Relaxed surfaces of Y3ZrN4 (Cmmm)

Miller indices refer to the conventional cell with roughly a = 6.8 Å, b = 9.6 Å, c = 3.4 Å. A slab's termination, or an adsorbate's site, needn't be the most stable one. Unless it was free, the lattice is the bulk crystal's, which may come from another functional.

A (201) slab with O added as an adsorbate (16 N, 1 O, 12 Y and 4 Zr atoms), relaxed in r2SCAN with the first 16 atoms held:
33
Lattice="6.7879 0 0 0.0123 6.7878 0 0 0 22.6373" pbc="T T F"
Y 1.699 1.696 6.529
Y 5.088 1.695 6.477
N 6.72 3.457 6.494
Y 1.704 5.084 6.477
N 3.47 6.714 6.494
N 6.728 6.716 6.517
N 3.444 3.438 6.598
Zr 5.101 5.092 6.672
N 5.036 1.752 8.825
N 1.762 5.033 8.825
N 5.064 5.055 8.774
Y 0.017 0.017 8.887
Y 3.385 0.011 8.882
N 1.747 1.744 8.872
Y 0.017 3.385 8.882
Zr 3.38 3.373 8.857
N 0.097 3.335 11.242
N 3.338 3.345 11.164
N 0.003 0.034 11.334
N 3.395 0.049 11.295
Zr 1.712 1.773 11.324
Y 5.096 5.045 11.349
Y 1.727 5.072 11.293
Y 5.088 1.747 11.354
N 1.626 1.549 13.358
N 1.6 5.324 13.523
Zr 0.034 6.783 13.48
N 5.184 5.194 13.646
Y 3.41 0.023 13.703
N 5.178 1.639 13.696
Y 3.343 3.401 14.032
Y 0.185 3.399 14.068
O 1.848 3.314 15.406

A (201) slab with O added as an adsorbate (16 N, 1 O, 12 Y and 4 Zr atoms), relaxed in r2SCAN with the first 16 atoms held:
33
Lattice="6.7879 0 0 0.0123 6.7878 0 0 0 22.6373" pbc="T T F"
Y 1.699 1.696 6.529
Y 5.088 1.695 6.477
N 6.72 3.457 6.494
Y 1.704 5.084 6.477
N 3.47 6.714 6.494
N 6.728 6.716 6.517
N 3.444 3.438 6.598
Zr 5.101 5.092 6.672
N 5.036 1.752 8.825
N 1.762 5.033 8.825
N 5.064 5.055 8.774
Y 0.017 0.017 8.887
Y 3.385 0.011 8.882
N 1.747 1.744 8.872
Y 0.017 3.385 8.882
Zr 3.38 3.373 8.857
N 0.08 0.08 11.209
N 3.376 3.37 11.207
N 3.335 0.047 11.326
Zr 1.668 1.665 11.35
Y 5.104 1.687 11.323
N 0.053 3.336 11.326
Y 1.696 5.101 11.323
Y 5.12 5.111 11.325
N 1.735 1.732 13.433
N 5.079 1.688 13.625
N 1.695 5.078 13.626
N 5.134 5.126 13.623
Y 3.412 3.407 13.659
Y 3.362 0.014 13.775
Y 0.018 3.362 13.775
Zr 6.781 6.771 13.945
O 0.282 0.292 15.687

A (201) slab (16 N, 12 Y and 4 Zr atoms), relaxed in r2SCAN with the first 16 atoms held:
32
Lattice="6.7879 0 0 0.0123 6.7878 0 0 0 22.6373" pbc="T T F"
Y 1.699 1.696 6.529
Y 5.088 1.695 6.477
N 6.72 3.457 6.494
Y 1.704 5.084 6.477
N 3.47 6.714 6.494
N 6.728 6.716 6.517
N 3.444 3.438 6.598
Zr 5.101 5.092 6.672
N 5.036 1.752 8.825
N 1.762 5.033 8.825
N 5.064 5.055 8.774
Y 0.017 0.017 8.887
Y 3.385 0.011 8.882
N 1.747 1.744 8.872
Y 0.017 3.385 8.882
Zr 3.38 3.373 8.857
Y 5.09 5.081 11.249
N 3.345 0.064 11.31
Zr 1.727 1.725 11.279
Y 5.09 1.713 11.253
N 0.07 3.345 11.31
N 3.36 3.354 11.263
Y 1.722 5.087 11.253
N 0.042 0.043 11.361
Zr 0.006 0.007 13.461
N 1.662 1.66 13.536
N 5.174 1.64 13.639
Y 3.407 3.402 13.606
N 1.649 5.172 13.639
N 5.177 5.168 13.617
Y 3.402 0.014 13.658
Y 0.019 3.403 13.658

A (201) slab (12 N, 9 Y and 3 Zr atoms), relaxed in RPBE:
24
Lattice="6.8465 0 0 0.0046 6.8465 0 0 0 20.2752" pbc="T T F"
Y 5.129 1.71 7.735
N 6.772 3.489 7.725
Y 1.713 5.127 7.735
N 3.493 6.77 7.725
N 6.777 6.772 7.737
Y 1.714 1.713 7.781
N 3.471 3.469 7.829
Zr 5.136 5.132 7.924
Y 0 0 10.138
Y 3.423 0 10.138
N 5.078 1.77 10.138
Y 0.002 3.423 10.138
Zr 3.426 3.423 10.138
N 1.773 5.077 10.138
N 5.099 5.095 10.098
N 1.752 1.751 10.177
Zr 1.716 1.714 12.352
N 3.38 3.378 12.446
N 0.074 0.074 12.538
Y 5.138 1.719 12.54
Y 1.723 5.137 12.54
Y 5.137 5.134 12.494
N 3.358 0.076 12.55
N 0.079 3.358 12.55

A (201) slab with H added as an adsorbate (1 H, 12 N, 9 Y and 3 Zr atoms), relaxed in RPBE with the first 16 atoms held:
25
Lattice="6.8465 0 0 0.0046 6.8465 0 0 0 20.2752" pbc="T T F"
Y 1.714 1.713 6.531
Y 5.129 1.71 6.485
N 6.772 3.489 6.475
Y 1.713 5.127 6.485
N 3.493 6.77 6.475
N 6.777 6.772 6.487
N 3.471 3.469 6.579
Zr 5.136 5.132 6.674
N 5.099 5.095 8.848
Y 0 0 8.888
Y 3.423 0 8.888
N 1.752 1.751 8.927
N 5.078 1.77 8.888
Y 0.002 3.423 8.888
Zr 3.426 3.423 8.888
N 1.773 5.077 8.888
Zr 1.75 1.707 11.089
N 3.341 3.28 11.05
N 3.3 0.209 11.191
N 0.052 0.051 11.283
Y 5.137 1.73 11.288
N 0.044 3.417 11.306
Y 5.142 5.133 11.421
Y 1.802 5.14 11.459
H 3.591 5.077 13.008

A (201) slab with H added as an adsorbate (1 H, 12 N, 9 Y and 3 Zr atoms), relaxed in RPBE with the first 16 atoms held:
25
Lattice="6.8465 0 0 0.0046 6.8465 0 0 0 20.2752" pbc="T T F"
Y 1.714 1.713 6.531
Y 5.129 1.71 6.485
N 6.772 3.489 6.475
Y 1.713 5.127 6.485
N 3.493 6.77 6.475
N 6.777 6.772 6.487
N 3.471 3.469 6.579
Zr 5.136 5.132 6.674
N 5.099 5.095 8.848
Y 0 0 8.888
Y 3.423 0 8.888
N 1.752 1.751 8.927
N 5.078 1.77 8.888
Y 0.002 3.423 8.888
Zr 3.426 3.423 8.888
N 1.773 5.077 8.888
N 3.482 3.484 11.077
N 3.452 6.806 11.242
N 0.093 0.101 11.28
Zr 1.571 1.696 11.307
Y 5.051 1.723 11.331
N 0.084 3.316 11.283
Y 1.779 5.116 11.314
Y 5.141 5.145 11.254
H 2.147 1.905 13.172

A (201) slab with H added as an adsorbate (1 H, 12 N, 9 Y and 3 Zr atoms), relaxed in RPBE with the first 16 atoms held:
25
Lattice="6.8465 0 0 0.0046 6.8465 0 0 0 20.2752" pbc="T T F"
Y 1.714 1.713 6.531
Y 5.129 1.71 6.485
N 6.772 3.489 6.475
Y 1.713 5.127 6.485
N 3.493 6.77 6.475
N 6.777 6.772 6.487
N 3.471 3.469 6.579
Zr 5.136 5.132 6.674
N 5.099 5.095 8.848
Y 0 0 8.888
Y 3.423 0 8.888
N 1.752 1.751 8.927
N 5.078 1.77 8.888
Y 0.002 3.423 8.888
Zr 3.426 3.423 8.888
N 1.773 5.077 8.888
Zr 1.799 1.798 11.087
N 3.367 3.365 11.243
Y 5.082 5.079 11.225
N 3.355 0.09 11.311
Y 5.101 1.744 11.256
N 0.092 3.355 11.311
Y 1.748 5.099 11.256
N 0.026 0.026 11.411
H 0.068 0.068 12.449

A (201) slab with OH added as an adsorbate (1 H, 12 N, 1 O, 9 Y and 3 Zr atoms), relaxed in RPBE with the first 16 atoms held:
26
Lattice="6.8465 0 0 0.0046 6.8465 0 0 0 20.2752" pbc="T T F"
Y 1.714 1.713 6.531
Y 5.129 1.71 6.485
N 6.772 3.489 6.475
Y 1.713 5.127 6.485
N 3.493 6.77 6.475
N 6.777 6.772 6.487
N 3.471 3.469 6.579
Zr 5.136 5.132 6.674
N 5.099 5.095 8.848
Y 0 0 8.888
Y 3.423 0 8.888
N 1.752 1.751 8.927
N 5.078 1.77 8.888
Y 0.002 3.423 8.888
Zr 3.426 3.423 8.888
N 1.773 5.077 8.888
N 3.34 3.277 11.043
Zr 1.753 1.715 11.087
N 3.299 0.233 11.194
N 0.045 0.041 11.292
Y 5.138 1.733 11.277
N 0.048 3.419 11.308
Y 1.803 5.133 11.474
Y 5.141 5.126 11.457
O 3.577 5.031 13.171
H 3.564 5.83 13.724

A (201) slab with OH added as an adsorbate (1 H, 12 N, 1 O, 9 Y and 3 Zr atoms), relaxed in RPBE with the first 16 atoms held:
26
Lattice="6.8465 0 0 0.0046 6.8465 0 0 0 20.2752" pbc="T T F"
Y 1.714 1.713 6.531
Y 5.129 1.71 6.485
N 6.772 3.489 6.475
Y 1.713 5.127 6.485
N 3.493 6.77 6.475
N 6.777 6.772 6.487
N 3.471 3.469 6.579
Zr 5.136 5.132 6.674
N 5.099 5.095 8.848
Y 0 0 8.888
Y 3.423 0 8.888
N 1.752 1.751 8.927
N 5.078 1.77 8.888
Y 0.002 3.423 8.888
Zr 3.426 3.423 8.888
N 1.773 5.077 8.888
Zr 1.71 1.709 11.099
N 3.361 3.359 11.104
N 0.099 0.099 11.24
N 3.329 0.123 11.254
Y 5.135 1.736 11.308
N 0.125 3.329 11.254
Y 1.74 5.134 11.308
Y 5.154 5.15 11.574
O 5.019 5.016 13.638
H 4.964 4.961 14.596

A (201) slab with N added as an adsorbate (13 N, 9 Y and 3 Zr atoms), relaxed in RPBE with the first 16 atoms held:
25
Lattice="6.8465 0 0 0.0046 6.8465 0 0 0 20.2752" pbc="T T F"
Y 1.714 1.713 6.531
Y 5.129 1.71 6.485
N 6.772 3.489 6.475
Y 1.713 5.127 6.485
N 3.493 6.77 6.475
N 6.777 6.772 6.487
N 3.471 3.469 6.579
Zr 5.136 5.132 6.674
N 5.099 5.095 8.848
Y 0 0 8.888
Y 3.423 0 8.888
N 1.752 1.751 8.927
N 5.078 1.77 8.888
Y 0.002 3.423 8.888
Zr 3.426 3.423 8.888
N 1.773 5.077 8.888
N 3.4 3.4 10.933
Zr 1.705 1.706 11.179
N 0.081 0.083 11.277
N 3.361 0.055 11.272
N 0.057 3.358 11.272
Y 5.148 5.147 11.315
Y 5.116 1.741 11.359
Y 1.743 5.116 11.358
N 3.294 3.295 12.303

A (311) slab (24 N, 18 Y and 6 Zr atoms), relaxed in r2SCAN with the first 18 atoms held:
48
Lattice="6.7879 0 0 -1.7057 8.8118 0 0 0 26.4019" pbc="T T F"
Y 0 0 11.351
Y 3.394 0 11.351
N 3.33 7.123 11.829
N 0.041 7.152 11.889
Zr 1.694 5.546 12.276
Y 5.088 5.546 12.276
N 3.348 3.941 12.663
N 0.059 3.97 12.722
Y 1.701 2.281 13.201
Y 5.095 2.281 13.201
N 0.053 0.621 13.739
N 3.342 0.592 13.68
Zr 0.001 7.827 14.126
Y 3.395 7.827 14.126
N 1.655 6.222 14.513
N 5.154 6.251 14.573
Y 0.007 4.562 15.051
Y 3.401 4.562 15.051
Y 5.046 3.862 7.657
N -0.272 2.387 8.2
N 3.558 2.469 8.367
Y 1.68 1.086 8.512
Zr 5.083 0.949 8.835
N 1.7 8.206 9.059
N 5.031 8.234 9.115
Y 0.008 6.623 9.514
Y 3.354 6.559 9.491
N 5.018 4.829 9.763
N 1.77 4.924 10.158
Y 0.034 3.322 10.379
Zr 3.325 3.312 10.389
N 5.061 1.639 10.841
N 1.747 1.724 10.777
N 1.689 2.922 15.509
N 5.137 2.873 15.638
Zr -0.012 1.195 16.013
Y 3.409 1.269 16.003
N 3.475 8.451 16.347
N -0.056 8.554 16.548
Y 5.084 6.762 16.942
Y 1.755 6.876 16.861
N -0.165 5.05 17.333
N 3.403 5.228 17.271
Zr 5.174 3.395 17.68
Y 1.72 3.722 17.77
N 0.061 2.063 18.044
N 3.301 2.13 18.197
Y 1.714 0.719 18.704
